Relaxed surfaces of MgAs2O5 (P-1)

Miller indices refer to the conventional cell with roughly a = 5.0 Å, b = 5.0 Å, c = 10.1 Å, alpha = 104.1°, beta = 85.0°, gamma = 120.0°. A slab's termination, or an adsorbate's site, needn't be the most stable one. Unless it was free, the lattice is the bulk crystal's, which may come from another functional.

A (001) slab (8 As, 4 Mg and 20 O atoms), relaxed in r2SCAN with the first 14 atoms held:
32
Lattice="4.9914 0 0 0.0694 8.7386 0 0 0 25.0107" pbc="T T F"
O 4.414 2.277 11.063
O 1.953 6.646 11.063
As 4.432 2.251 12.789
As 1.971 6.62 12.789
O 0.232 0.838 13.242
O 2.763 5.208 13.242
O 2.833 2.251 13.314
O 0.236 3.646 13.303
O 0.372 6.62 13.314
O 2.766 8.015 13.303
Mg 1.917 0.795 14.461
Mg 1.945 3.705 14.453
Mg 4.448 5.164 14.461
Mg 4.475 8.075 14.453
As 3.578 2.067 7.61
O 4.747 0.74 7.695
As 4.975 7.77 8.246
O 4.422 3.346 8.604
O 1.767 7.84 8.65
O 2.588 1.862 9.114
As 3.306 3.256 10.019
O 4.75 7.994 10.009
As 1.525 8.322 10.377
O 0.997 2.247 15.543
O 3.633 0.856 15.555
O 3.64 3.658 15.577
O 1.166 5.241 15.649
O 3.585 6.62 15.644
O 1.175 8.011 15.668
As 1.98 6.62 16.127
As 4.408 2.251 16.198
O 4.411 2.238 17.847

A (001) slab (4 As, 2 Mg and 10 O atoms), relaxed in r2SCAN:
16
Lattice="4.9914 0 0 -2.461 4.3693 0 0 0 23.8876" pbc="T T F"
O 2.534 3.418 6.905
As -1.118 3.878 7.662
O -0.648 2.318 8.555
As -0.562 2.254 10.269
O 0.238 0.835 10.703
O 2.839 2.253 10.823
O 0.234 3.648 10.792
Mg 1.918 0.794 11.947
Mg 1.944 3.706 11.94
O 3.628 0.853 13.096
O 1.023 2.247 13.065
O -1.367 3.665 13.185
As -0.567 2.246 13.618
O -0.481 2.182 15.332
As -0.011 0.622 16.226
O 1.329 1.082 16.982
